Relaxed structures: In0.125Ga0.875Sb/In0.1875Al0.3125Ga0.5As0.375Sb0.625 on GaSb(001)

Each layer is strained to the substrate's lattice, and an alloy is one quasirandom cell.

Bulk In0.1875Al0.3125Ga0.5As0.375Sb0.625, strained in its (001) plane (5 Al, 6 As, 8 Ga, 3 In and 10 Sb atoms), relaxed in r2SCAN+rVV10:
32
Lattice="8.6394 0 0 0 8.6394 0 0 0 11.8821" pbc="T T T"
In 0.024 4.397 0.628
Al 4.311 4.303 0.762
Al 0.016 8.569 0.843
Ga 4.318 8.623 0.928
As 2.148 8.618 2.223
As 6.499 8.603 2.211
Sb 6.45 4.347 2.32
Sb 2.205 4.33 2.352
Ga 2.169 2.005 3.644
Ga 6.467 2.009 3.64
Al 2.078 6.645 3.742
Ga 6.545 6.631 3.742
Sb 0.007 2.029 5.108
As 8.634 6.665 5.125
Sb 4.307 2.084 5.201
Sb 4.324 6.552 5.219
In 0.021 4.424 6.525
Ga 4.306 4.324 6.639
Ga 0.002 8.59 6.718
Ga 4.312 8.629 6.823
As 6.494 0.046 8.071
As 2.137 8.602 8.135
Sb 6.429 4.251 8.172
Sb 2.213 4.352 8.247
Al 2.164 1.998 9.557
Ga 6.466 2.002 9.569
Al 2.083 6.642 9.673
In 6.543 6.61 9.685
Sb 8.63 2.011 11.065
Sb 4.322 2.066 11.157
Sb 4.23 6.539 11.236
As 0.099 6.655 11.151

A superlattice of the two layers (8 Al, 9 As, 32 Ga, 8 In and 39 Sb atoms), relaxed in r2SCAN:
96
Lattice="8.6394 0 0 0 8.6394 0 0 0 36.4642" pbc="T T T"
Ga 0.023 4.447 0.678
Ga 4.309 4.335 0.762
In 0.025 8.513 0.766
Ga 4.309 8.623 0.883
Sb 6.505 4.437 2.229
Sb 2.147 4.345 2.314
Sb 6.427 8.534 2.389
Sb 2.222 8.63 2.466
Ga 2.148 2.201 3.91
In 6.51 2.208 3.891
Ga 2.181 6.45 3.94
Ga 6.465 6.442 3.943
Sb 0.09 2.17 5.545
Sb 4.247 2.178 5.504
Sb 0.004 6.468 5.461
Sb 4.322 6.455 5.487
Ga 0.018 4.339 7.035
Ga 4.31 4.319 7.018
Ga 0.017 8.619 7.025
Ga 4.311 8.635 7.01
Sb 2.178 4.329 8.548
Sb 6.469 4.317 8.526
Sb 6.48 0.002 8.552
Sb 2.168 8.629 8.572
Ga 2.176 2.18 10.079
Ga 6.466 2.18 10.078
Ga 2.18 6.459 10.075
Ga 6.462 6.459 10.074
Sb 0.002 2.249 11.58
Sb 4.32 2.177 11.641
Sb 0.014 6.394 11.561
Sb 4.307 6.462 11.625
Ga 4.303 8.629 13.127
Ga 0.023 4.332 13.198
Ga 4.309 4.331 13.202
In 0.025 8.633 13.193
Sb 6.483 4.401 14.706
Sb 6.363 8.566 14.72
Sb 2.285 0.011 14.802
Sb 2.17 4.317 14.789
Ga 2.223 2.147 16.347
Ga 2.193 6.5 16.318
Ga 6.442 6.498 16.31
In 6.431 2.154 16.351
Sb 8.633 6.607 17.786
Sb 0.095 2.029 17.88
Sb 4.32 6.476 17.898
Sb 4.237 2.16 18.055
In 0.018 4.342 19.375
Al 4.299 4.372 19.506
Al 0.011 8.615 19.542
Ga 4.309 8.584 19.515
As 2.163 8.584 20.883
As 6.471 8.619 20.87
Sb 6.439 4.343 21.043
Sb 2.197 4.364 21.082
Ga 2.189 1.99 22.303
Ga 6.44 2.002 22.34
Ga 6.538 6.646 22.42
Al 2.067 6.66 22.458
Sb 0.012 2.019 23.765
As 8.619 6.674 23.819
Sb 4.294 2.083 23.905
Sb 4.322 6.56 23.911
In 0.016 4.416 25.199
Ga 4.297 4.331 25.336
Ga 8.638 8.596 25.4
Ga 4.31 8.629 25.519
As 6.497 0.047 26.75
As 2.128 8.601 26.816
Sb 6.428 4.248 26.859
Sb 2.202 4.354 26.939
Al 2.156 1.989 28.238
Ga 6.467 1.992 28.249
In 6.545 6.617 28.369
Al 2.074 6.654 28.358
Sb 8.626 2.001 29.746
Sb 4.32 2.038 29.823
As 0.097 6.665 29.84
Sb 4.225 6.568 29.916
Al 4.312 4.295 31.247
In 0.027 4.394 31.174
Al 0.014 8.573 31.424
Ga 4.316 8.63 31.538
Sb 2.237 4.302 32.846
Sb 6.422 4.337 32.813
As 2.123 8.629 32.836
As 6.519 8.601 32.824
Ga 2.16 2.048 34.24
Ga 6.481 2.056 34.2
Al 2.083 6.574 34.254
Ga 6.533 6.561 34.292
As 0.015 6.425 35.625
Sb 8.631 2.208 35.71
Sb 4.33 2.102 35.769
Sb 4.296 6.536 35.757
